Relaxed structures from a DFT study of Cl on C's site in SiC (P63mc)

They can include metastable forms and reference structures, such as a clean host or a free molecule. Learned potentials proposed many of the starting structures, and made any amorphous part.

A periodic cell (C199ClSi200, charge +2, net moment 1 μB), relaxed in DD-r2SCAN (15.1% exact exchange):
400
Lattice="15.3472 0 0 -7.6736 13.291 0 0 0 20.0951" pbc="T T T"
Si 6.139 0 -0.002
Si 9.208 0 -0.002
Si -4.605 7.975 -0.002
Si 4.605 7.975 -0.002
Si 7.673 7.975 -0.001
Si -6.139 10.632 -0.002
Si -3.07 10.633 -0.002
Si 0 10.634 -0.002
Si 3.069 10.633 -0.002
Si 6.139 10.632 -0.002
C 6.139 0 1.883
C 9.208 0 1.883
C 1.536 2.657 1.879
C 4.606 2.659 1.88
C 7.673 2.659 1.883
C 10.74 2.659 1.88
C 13.811 2.657 1.879
C 0 5.318 1.879
C 3.071 5.318 1.88
C 6.139 5.317 1.883
C 9.207 5.317 1.883
C 12.275 5.318 1.88
C -4.605 7.975 1.883
C -1.537 7.976 1.88
C 1.536 7.976 1.88
C 4.605 7.975 1.883
C 7.673 7.975 1.884
C -6.139 10.632 1.884
C -3.07 10.633 1.883
C 0 10.633 1.883
C 3.07 10.633 1.883
C 6.139 10.632 1.884
C -4.604 13.289 1.881
C 4.603 13.289 1.881
C 7.673 13.288 1.88
Si 0 1.768 2.492
Si 3.076 1.768 2.494
Si 6.14 1.771 2.506
Si 9.206 1.771 2.506
Si 12.271 1.768 2.494
Si -1.538 4.433 2.492
Si 1.538 4.433 2.492
Si 4.606 4.431 2.504
Si 7.673 4.431 2.508
Si 10.74 4.431 2.504
Si -3.071 7.09 2.506
Si 0 7.096 2.495
Si 3.071 7.09 2.506
Si 6.139 7.089 2.509
Si 9.207 7.089 2.509
Si -4.604 9.746 2.509
Si -1.535 9.749 2.507
Si 1.535 9.749 2.507
Si 4.604 9.746 2.509
Si 7.673 9.746 2.509
Si -6.138 12.403 2.506
Si -3.068 12.404 2.507
Si 0 12.405 2.507
Si 3.067 12.404 2.507
Si 6.138 12.403 2.506
C 0 1.769 4.39
C 3.081 1.765 4.389
C 6.141 1.771 4.399
C 9.206 1.771 4.399
C 12.266 1.765 4.389
C -1.537 4.431 4.389
C 1.537 4.431 4.389
C 4.605 4.429 4.399
C 7.673 4.43 4.401
C 10.741 4.429 4.399
C -3.07 7.089 4.4
C 0 7.102 4.389
C 3.069 7.089 4.4
C 6.138 7.089 4.402
C 9.208 7.089 4.402
C -4.604 9.747 4.402
C -1.535 9.749 4.399
C 1.534 9.749 4.399
C 4.604 9.747 4.402
C 7.673 9.746 4.402
C -6.139 12.405 4.401
C -3.068 12.404 4.4
C 0 12.406 4.399
C 3.067 12.404 4.4
C 6.138 12.405 4.401
Si 6.14 -0.001 5.017
Si 9.206 -0.001 5.017
Si 1.554 2.647 4.96
Si 13.793 2.647 4.96
Si 4.612 2.658 5.012
Si 7.673 2.658 5.016
Si 10.734 2.658 5.012
Si 0 5.339 4.963
Si 3.076 5.319 5.01
Si 6.141 5.318 5.018
Si 9.206 5.318 5.018
Si 12.27 5.319 5.01
Si -1.539 7.982 5.014
Si 1.538 7.982 5.014
Si 4.606 7.975 5.02
Si 7.673 7.974 5.02
Si 10.741 7.975 5.02
Si -3.069 10.632 5.018
Si 0 10.635 5.016
Si 3.069 10.632 5.018
Si 6.139 10.629 5.019
Si 9.208 10.629 5.019
Si -4.6 13.284 5.012
Si 4.599 13.284 5.012
Si 7.673 13.284 5.011
C 0 0 6.911
C 3.072 -0.001 6.903
C 6.14 0 6.904
C 9.207 0 6.904
C 12.274 -0.001 6.903
C 1.55 2.648 6.878
C 13.797 2.648 6.878
C 4.606 2.655 6.903
C 7.673 2.657 6.904
C 10.741 2.655 6.903
C 0 5.332 6.879
C 3.071 5.314 6.904
C 6.139 5.316 6.906
C 9.208 5.316 6.906
C 12.275 5.314 6.904
C -4.603 7.974 6.907
C -1.533 7.976 6.902
C 1.533 7.976 6.902
C 4.603 7.974 6.907
C 7.673 7.974 6.906
C -6.139 10.632 6.907
C -3.068 10.633 6.904
C 0 10.636 6.9
C 3.067 10.633 6.904
C 6.138 10.632 6.907
Si 0 3.544 7.164
Si 1.541 0.868 7.517
Si 4.611 0.882 7.53
Si 7.673 0.885 7.533
Si 10.736 0.882 7.53
Si 13.805 0.868 7.517
Si 3.087 3.548 7.516
Si 6.144 3.546 7.529
Si 9.202 3.546 7.529
Si 12.259 3.548 7.516
Si -1.55 6.213 7.522
Si 1.55 6.213 7.522
Si 4.611 6.206 7.534
Si 7.673 6.204 7.534
Si 10.736 6.206 7.534
Si -3.071 8.864 7.536
Si 0 8.87 7.53
Si 3.071 8.864 7.536
Si 6.139 8.858 7.535
Si 9.207 8.858 7.535
Si -4.602 11.511 7.53
Si -1.534 11.519 7.533
Si 1.533 11.519 7.533
Si 4.601 11.511 7.53
Si 7.673 11.508 7.534
C 1.547 0.858 9.422
C 4.609 0.883 9.426
C 7.673 0.887 9.425
C 10.737 0.883 9.426
C 13.799 0.858 9.422
Cl 0 3.549 9.423
C 3.094 3.542 9.421
C 6.149 3.548 9.422
C 9.198 3.548 9.422
C 12.253 3.542 9.421
C -1.578 6.224 9.406
C 1.577 6.224 9.406
C 4.606 6.201 9.426
C 7.673 6.203 9.425
C 10.741 6.201 9.426
C -3.076 8.872 9.426
C 0 8.883 9.415
C 3.075 8.872 9.426
C 6.14 8.858 9.425
C 9.207 8.858 9.425
C -4.603 11.507 9.422
C -1.536 11.522 9.425
C 1.535 11.522 9.425
C 4.602 11.507 9.422
C 7.673 11.517 9.425
Si 7.673 7.974 10.049
Si 0 10.644 10.049
Si 4.654 2.648 10.054
Si 10.693 2.648 10.054
Si 7.673 2.655 10.05
Si 3.082 5.329 10.06
Si 6.144 5.322 10.051
Si 9.203 5.322 10.051
Si 12.265 5.329 10.06
Si -4.604 7.979 10.05
Si -1.535 8.012 10.064
Si 1.535 8.012 10.064
Si 4.604 7.979 10.05
Si -3.066 10.632 10.051
Si 3.065 10.632 10.051
Si 6.138 10.624 10.05
Si 9.209 10.624 10.05
Si -4.569 13.249 10.054
Si 4.568 13.249 10.054
Si -1.526 13.286 10.051
Si 1.526 13.286 10.051
Si 7.673 13.267 10.064
Si 1.834 2.482 10.171
Si 13.513 2.482 10.171
Si 0 5.918 10.269
C 6.14 0 11.934
C 9.206 0 11.934
C 4.61 2.657 11.935
C 7.673 2.659 11.932
C 10.736 2.657 11.935
C -3.071 5.318 11.934
C 3.07 5.318 11.934
C 6.139 5.316 11.931
C 9.207 5.316 11.931
C -1.552 7.991 11.948
C 1.551 7.991 11.948
C 4.607 7.975 11.931
C 7.673 7.974 11.931
C 10.74 7.975 11.932
C -6.139 10.631 11.931
C -3.071 10.636 11.933
C 0 10.635 11.934
C 3.071 10.636 11.933
C 6.138 10.631 11.931
C -4.6 13.286 11.935
C 4.599 13.286 11.935
C 7.673 13.285 11.934
C 1.547 2.648 11.954
C 13.8 2.648 11.954
C 0 5.308 11.988
Si 0 1.749 12.576
Si 3.105 1.751 12.599
Si 6.148 1.769 12.57
Si 9.199 1.769 12.57
Si 12.242 1.751 12.599
Si -1.548 4.44 12.578
Si 1.548 4.44 12.578
Si 4.612 4.433 12.569
Si 7.673 4.431 12.565
Si 10.735 4.433 12.569
Si -3.076 7.1 12.572
Si 0 7.127 12.575
Si 3.076 7.1 12.572
Si 6.14 7.09 12.564
Si 9.206 7.09 12.564
Si -4.603 9.746 12.565
Si 4.602 9.746 12.565
Si 7.673 9.743 12.564
Si -1.539 9.757 12.573
Si 1.539 9.757 12.573
Si -6.134 12.394 12.569
Si -3.061 12.399 12.57
Si 0 12.404 12.567
Si 3.061 12.399 12.57
Si 6.134 12.394 12.569
C 0 1.773 14.449
C 3.073 1.77 14.465
C 6.14 1.772 14.454
C 9.207 1.772 14.454
C 12.273 1.77 14.465
C -1.538 4.429 14.454
C 1.537 4.429 14.454
C 4.605 4.43 14.452
C 7.673 4.43 14.451
C 10.742 4.43 14.452
C -3.07 7.088 14.456
C 0 7.1 14.462
C 3.07 7.088 14.456
C 6.139 7.089 14.451
C 9.208 7.089 14.451
C -4.604 9.747 14.451
C 4.603 9.747 14.451
C 7.673 9.747 14.451
C -1.535 9.752 14.457
C 1.534 9.752 14.457
C -6.138 12.405 14.452
C -3.069 12.405 14.454
C 0 12.407 14.453
C 3.068 12.405 14.454
C 6.138 12.405 14.452
Si 6.14 0 15.078
Si 9.206 0 15.078
Si -1.536 2.66 15.081
Si 1.536 2.66 15.081
Si 4.611 2.661 15.082
Si 7.673 2.66 15.078
Si 10.735 2.661 15.082
Si 0 5.324 15.075
Si 3.073 5.319 15.079
Si 6.141 5.319 15.075
Si 9.206 5.319 15.075
Si 12.273 5.319 15.079
Si -1.536 7.98 15.081
Si 1.536 7.98 15.081
Si 4.606 7.975 15.076
Si 7.673 7.974 15.074
Si 10.741 7.975 15.076
Si -3.07 10.633 15.078
Si 0 10.636 15.08
Si 3.069 10.633 15.078
Si 6.138 10.629 15.076
Si 9.208 10.629 15.076
Si -4.602 13.284 15.083
Si 4.602 13.284 15.083
Si 7.673 13.287 15.077
C 0 0 16.955
C 3.069 -0.001 16.959
C 6.139 0 16.958
C 9.208 0 16.958
C 12.277 -0.001 16.959
C -1.535 2.658 16.957
C 1.534 2.658 16.957
C 4.605 2.659 16.959
C 7.673 2.659 16.957
C 10.742 2.659 16.959
C -3.07 5.317 16.957
C 0 5.317 16.955
C 3.07 5.317 16.957
C 6.139 5.317 16.956
C 9.208 5.317 16.956
C -4.605 7.975 16.957
C -1.537 7.977 16.96
C 1.536 7.977 16.96
C 4.605 7.975 16.957
C 7.673 7.975 16.956
C -6.139 10.633 16.956
C -3.07 10.634 16.958
C 0 10.634 16.96
C 3.07 10.634 16.958
C 6.139 10.633 16.956
Si 1.535 0.885 17.585
Si 4.605 0.886 17.587
Si 7.673 0.887 17.586
Si 10.741 0.886 17.587
Si 13.812 0.885 17.585
Si 0 3.546 17.584
Si 3.071 3.545 17.585
Si 6.14 3.546 17.586
Si 9.206 3.546 17.586
Si 12.276 3.545 17.585
Si -1.536 6.205 17.584
Si 1.535 6.205 17.584
Si 4.605 6.204 17.585
Si 7.673 6.204 17.585
Si 10.741 6.204 17.585
Si -3.071 8.862 17.587
Si 0 8.862 17.587
Si 3.071 8.862 17.587
Si 6.139 8.86 17.585
Si 9.207 8.86 17.585
Si -4.605 11.517 17.587
Si -1.535 11.519 17.587
Si 1.535 11.519 17.587
Si 4.604 11.517 17.587
Si 7.673 11.517 17.585
C 1.534 0.885 19.473
C 4.604 0.886 19.474
C 7.673 0.887 19.475
C 10.743 0.886 19.474
C 13.812 0.885 19.473
C 0 3.545 19.472
C 3.07 3.545 19.473
C 6.139 3.545 19.474
C 9.207 3.545 19.474
C 12.277 3.545 19.473
C -1.536 6.203 19.472
C 1.535 6.203 19.472
C 4.605 6.203 19.473
C 7.673 6.203 19.474
C 10.742 6.203 19.473
C -3.071 8.861 19.475
C 0 8.861 19.475
C 3.071 8.861 19.475
C 6.139 8.861 19.474
C 9.207 8.861 19.474
C -4.605 11.518 19.474
C -1.536 11.519 19.475
C 1.535 11.519 19.475
C 4.605 11.518 19.474
C 7.673 11.518 19.473
Si -1.536 2.658 20.087
Si 1.535 2.658 20.087
Si 4.606 2.659 20.09
Si 7.673 2.659 20.093
Si 10.741 2.659 20.09
Si -3.071 5.318 20.089
Si 0 5.318 20.087
Si 3.071 5.318 20.089
Si 6.139 5.317 20.093
Si 9.207 5.317 20.093
Si -1.536 7.976 20.09
Si 1.536 7.976 20.09
Si -4.604 13.289 20.091
Si 4.603 13.289 20.091
Si 7.673 13.289 20.09

A periodic cell (C199ClSi200, charge +1), relaxed in DD-r2SCAN (15.1% exact exchange):
400
Lattice="15.3472 0 0 -7.6736 13.291 0 0 0 20.0951" pbc="T T T"
Si 6.139 0 -0.002
Si 9.208 0 -0.002
Si -4.605 7.976 -0.002
Si 4.604 7.976 -0.002
Si 7.673 7.975 -0.001
Si -6.139 10.632 -0.001
Si -3.07 10.632 -0.001
Si 3.07 10.632 -0.001
Si 6.139 10.632 -0.001
C 6.138 0 1.882
C 9.208 0 1.882
C 1.536 2.657 1.879
C 4.606 2.658 1.88
C 7.673 2.659 1.883
C 10.741 2.658 1.88
C 13.811 2.657 1.879
C 0 5.318 1.878
C 3.071 5.317 1.879
C 6.139 5.317 1.883
C 9.207 5.317 1.883
C 12.275 5.317 1.879
C -4.605 7.975 1.883
C -1.537 7.976 1.88
C 1.536 7.976 1.88
C 4.605 7.975 1.883
C 7.673 7.974 1.884
C -6.139 10.632 1.884
C -3.07 10.632 1.883
C 0 10.633 1.882
C 3.07 10.632 1.883
C 6.139 10.632 1.884
C -4.604 13.289 1.881
C 4.603 13.289 1.881
C 7.673 13.288 1.881
Si 0 1.768 2.494
Si 3.075 1.769 2.496
Si 6.14 1.771 2.507
Si 9.206 1.771 2.507
Si 12.272 1.769 2.496
Si -1.538 4.432 2.494
Si 1.537 4.432 2.494
Si 4.606 4.431 2.505
Si 7.673 4.431 2.509
Si 10.74 4.431 2.505
Si -3.071 7.09 2.507
Si 0 7.095 2.498
Si 3.07 7.09 2.507
Si 6.139 7.089 2.511
Si 9.208 7.089 2.511
Si -4.604 9.746 2.511
Si -1.535 9.748 2.508
Si 1.535 9.748 2.508
Si 4.604 9.746 2.511
Si 7.673 9.746 2.511
Si -6.138 12.402 2.507
Si -3.068 12.403 2.508
Si 0 12.405 2.507
Si 3.067 12.403 2.508
Si 6.138 12.402 2.507
C 0 1.769 4.391
C 3.08 1.765 4.39
C 6.14 1.771 4.399
C 9.206 1.771 4.399
C 12.266 1.765 4.39
C -1.537 4.43 4.389
C 1.537 4.43 4.389
C 4.606 4.428 4.397
C 7.673 4.43 4.401
C 10.74 4.428 4.397
C -3.07 7.089 4.399
C 0 7.1 4.389
C 3.069 7.089 4.399
C 6.138 7.089 4.403
C 9.208 7.089 4.403
C -4.604 9.746 4.402
C -1.535 9.748 4.398
C 1.534 9.748 4.398
C 4.603 9.746 4.402
C 7.673 9.746 4.403
C -6.139 12.404 4.402
C -3.068 12.403 4.4
C 0 12.407 4.397
C 3.067 12.403 4.4
C 6.138 12.404 4.402
Si 6.141 -0.001 5.019
Si 9.206 -0.001 5.019
Si 1.553 2.648 4.966
Si 13.794 2.648 4.966
Si 4.612 2.658 5.014
Si 7.673 2.658 5.018
Si 10.735 2.658 5.014
Si 0 5.337 4.971
Si 3.077 5.318 5.011
Si 6.14 5.318 5.02
Si 9.206 5.318 5.02
Si 12.27 5.318 5.011
Si -4.604 7.975 5.024
Si -1.538 7.98 5.019
Si 1.537 7.98 5.019
Si 4.604 7.975 5.024
Si 7.673 7.974 5.023
Si -3.068 10.63 5.021
Si 0 10.636 5.016
Si 3.067 10.63 5.021
Si 6.138 10.628 5.021
Si 9.209 10.628 5.021
Si -4.599 13.283 5.015
Si 4.599 13.283 5.015
Si 7.673 13.284 5.014
C 6.14 0 6.904
C 9.207 0 6.904
C 1.549 2.647 6.88
C 13.798 2.647 6.88
C 4.606 2.655 6.903
C 7.673 2.657 6.904
C 10.741 2.655 6.903
C 0 5.33 6.879
C 3.073 5.313 6.898
C 6.139 5.315 6.906
C 9.208 5.315 6.906
C 12.273 5.313 6.898
C -4.601 7.974 6.909
C -1.532 7.974 6.901
C 1.532 7.974 6.901
C 4.601 7.974 6.909
C 7.673 7.974 6.908
C -6.138 10.631 6.907
C -3.067 10.631 6.905
C 0 10.639 6.895
C 3.066 10.631 6.905
C 6.138 10.631 6.907
C -7.674 13.289 6.91
C -4.601 13.289 6.904
C 4.601 13.289 6.904
Si 0 3.545 7.189
Si 1.541 0.867 7.52
Si 4.611 0.882 7.532
Si 7.673 0.885 7.535
Si 10.736 0.882 7.532
Si 13.806 0.867 7.52
Si 3.086 3.55 7.519
Si 6.144 3.546 7.531
Si 9.203 3.546 7.531
Si 12.26 3.55 7.519
Si -1.552 6.21 7.531
Si 1.551 6.21 7.531
Si 4.608 6.205 7.537
Si 7.673 6.203 7.536
Si 10.738 6.205 7.537
Si -3.066 8.861 7.549
Si 0 8.873 7.533
Si 3.065 8.861 7.549
Si 6.137 8.857 7.538
Si 9.209 8.857 7.538
Si -4.6 11.509 7.533
Si -1.533 11.518 7.535
Si 1.532 11.518 7.535
Si 4.599 11.509 7.533
Si 7.673 11.507 7.536
C 1.547 0.854 9.421
C 4.609 0.883 9.426
C 7.673 0.888 9.426
C 10.737 0.883 9.426
C 13.799 0.854 9.421
C 3.095 3.54 9.422
C 6.148 3.548 9.423
C 9.198 3.548 9.423
C 12.252 3.54 9.422
Cl 0 3.553 9.432
C -1.589 6.211 9.396
C 1.589 6.211 9.396
C 4.607 6.199 9.426
C 7.673 6.202 9.426
C 10.74 6.199 9.426
C -3.064 8.867 9.434
C 0 8.907 9.405
C 3.063 8.867 9.434
C 6.138 8.857 9.426
C 9.209 8.857 9.426
C -4.601 11.505 9.424
C -1.537 11.526 9.426
C 1.537 11.526 9.426
C 4.6 11.505 9.424
C 7.673 11.515 9.426
Si 7.673 7.973 10.049
Si 0 10.647 10.048
Si 4.649 2.648 10.056
Si 10.698 2.648 10.056
Si 7.673 2.656 10.051
Si -3.075 5.33 10.058
Si 3.075 5.33 10.058
Si 6.141 5.323 10.051
Si 9.205 5.323 10.051
Si -4.594 7.979 10.05
Si -1.493 7.986 10.085
Si 1.493 7.986 10.085
Si 4.593 7.979 10.05
Si -3.062 10.624 10.051
Si 3.062 10.624 10.051
Si 6.136 10.622 10.05
Si 9.211 10.622 10.05
Si -4.57 13.249 10.055
Si 4.569 13.249 10.055
Si -1.528 13.285 10.052
Si 1.527 13.285 10.052
Si 7.673 13.267 10.063
Si 1.831 2.481 10.17
Si 13.515 2.481 10.17
Si 0 6.019 10.311
C 6.14 0.002 11.935
C 9.206 0.002 11.935
C 4.612 2.658 11.936
C 7.673 2.66 11.933
C 10.735 2.658 11.936
C -3.069 5.318 11.934
C 3.068 5.318 11.934
C 6.139 5.316 11.932
C 9.207 5.316 11.932
C 4.61 7.974 11.933
C 7.673 7.974 11.932
C 10.737 7.974 11.933
C -6.139 10.631 11.932
C -3.073 10.642 11.934
C 0 10.637 11.936
C 3.072 10.642 11.934
C 6.138 10.631 11.932
C -4.599 13.286 11.935
C 4.598 13.286 11.935
C 7.673 13.286 11.934
C 1.551 2.644 11.954
C 13.796 2.644 11.954
C 0 5.28 11.996
C -1.573 8.008 11.966
C 1.573 8.008 11.966
Si 0 7.126 12.512
Si 0 1.755 12.572
Si 3.103 1.752 12.593
Si 6.147 1.77 12.569
Si 9.2 1.77 12.569
Si 12.243 1.752 12.593
Si -1.539 4.438 12.576
Si 1.539 4.438 12.576
Si 4.608 4.435 12.566
Si 7.673 4.432 12.564
Si 10.739 4.435 12.566
Si -3.076 7.104 12.573
Si 3.075 7.104 12.573
Si 6.14 7.091 12.561
Si 9.207 7.091 12.561
Si -4.6 9.744 12.563
Si 4.599 9.744 12.563
Si 7.673 9.743 12.563
Si -1.544 9.759 12.576
Si 1.543 9.759 12.576
Si -6.134 12.394 12.567
Si -3.062 12.4 12.568
Si 0 12.403 12.566
Si 3.062 12.4 12.568
Si 6.133 12.394 12.567
C 0 1.774 14.449
C 0 7.102 14.444
C 3.073 1.77 14.464
C 6.14 1.773 14.455
C 9.207 1.773 14.455
C 12.273 1.77 14.464
C -1.54 4.428 14.456
C 1.539 4.428 14.456
C 4.605 4.43 14.453
C 7.673 4.431 14.452
C 10.741 4.43 14.453
C -3.072 7.087 14.459
C 3.071 7.087 14.459
C 6.139 7.089 14.451
C 9.208 7.089 14.451
C -4.603 9.747 14.452
C 4.603 9.747 14.452
C 7.673 9.747 14.451
C -1.534 9.757 14.462
C 1.534 9.757 14.462
C -6.138 12.405 14.452
C -3.069 12.407 14.455
C 0 12.409 14.455
C 3.069 12.407 14.455
C 6.138 12.405 14.452
Si 6.14 0 15.077
Si 9.206 0 15.077
Si -1.536 2.662 15.078
Si 1.536 2.662 15.078
Si 4.61 2.662 15.08
Si 7.673 2.661 15.076
Si 10.737 2.662 15.08
Si 0 5.332 15.062
Si 3.072 5.319 15.078
Si 6.14 5.319 15.073
Si 9.207 5.319 15.073
Si 12.275 5.319 15.078
Si -4.604 7.975 15.075
Si -1.529 7.977 15.07
Si 1.528 7.977 15.07
Si 4.604 7.975 15.075
Si 7.673 7.974 15.073
Si -6.138 10.629 15.074
Si -3.068 10.633 15.078
Si 0 10.637 15.081
Si 3.068 10.633 15.078
Si 6.138 10.629 15.074
Si -4.602 13.286 15.081
Si 4.601 13.286 15.081
Si 7.673 13.288 15.075
C 0 0 16.955
C 3.069 -0.001 16.959
C 6.139 0.001 16.958
C 9.208 0.001 16.958
C 12.278 -0.001 16.959
C -1.535 2.658 16.957
C 1.534 2.658 16.957
C 4.605 2.659 16.959
C 7.673 2.659 16.958
C 10.742 2.659 16.959
C -3.071 5.317 16.959
C 0 5.319 16.951
C 3.07 5.317 16.959
C 6.139 5.317 16.956
C 9.208 5.317 16.956
C -4.606 7.976 16.958
C -1.536 7.977 16.957
C 1.536 7.977 16.957
C 4.605 7.976 16.958
C 7.673 7.975 16.956
C -6.139 10.633 16.956
C -3.071 10.634 16.96
C 0 10.636 16.962
C 3.071 10.634 16.96
C 6.139 10.633 16.956
Si 1.534 0.886 17.584
Si 4.605 0.886 17.586
Si 7.673 0.887 17.586
Si 10.742 0.886 17.586
Si 13.812 0.886 17.584
Si 0 3.548 17.581
Si 3.07 3.546 17.584
Si 6.14 3.546 17.585
Si 9.207 3.546 17.585
Si 12.277 3.546 17.584
Si -1.534 6.206 17.581
Si 1.534 6.206 17.581
Si 4.605 6.204 17.584
Si 7.673 6.204 17.584
Si 10.742 6.204 17.584
Si -3.07 8.861 17.584
Si 0 8.861 17.584
Si 3.069 8.861 17.584
Si 6.139 8.861 17.585
Si 9.208 8.861 17.585
Si -4.605 11.517 17.586
Si -1.535 11.519 17.587
Si 1.535 11.519 17.587
Si 4.604 11.517 17.586
Si 7.673 11.517 17.584
C 1.534 0.885 19.473
C 4.604 0.886 19.474
C 7.673 0.887 19.475
C 10.743 0.886 19.474
C 13.812 0.885 19.473
C 0 3.545 19.471
C 3.07 3.544 19.473
C 6.139 3.545 19.474
C 9.207 3.545 19.474
C 12.277 3.544 19.473
C -1.535 6.203 19.472
C 1.535 6.203 19.472
C 4.605 6.204 19.474
C 7.673 6.203 19.474
C 10.742 6.204 19.474
C -3.071 8.861 19.474
C 0 8.861 19.474
C 3.07 8.861 19.474
C 6.139 8.861 19.475
C 9.207 8.861 19.475
C -4.605 11.518 19.475
C -1.536 11.519 19.476
C 1.535 11.519 19.476
C 4.605 11.518 19.475
C 7.673 11.518 19.473
Si -1.535 2.658 20.087
Si 1.535 2.658 20.087
Si 4.605 2.659 20.09
Si 7.673 2.659 20.093
Si 10.741 2.659 20.09
Si -3.071 5.318 20.089
Si 0 5.319 20.087
Si 3.07 5.318 20.089
Si 6.139 5.318 20.093
Si 9.207 5.318 20.093
Si -1.536 7.976 20.09
Si 1.535 7.976 20.09
Si 0 10.633 20.093
Si -7.674 13.289 20.09
Si -4.604 13.289 20.091
Si 4.604 13.289 20.091
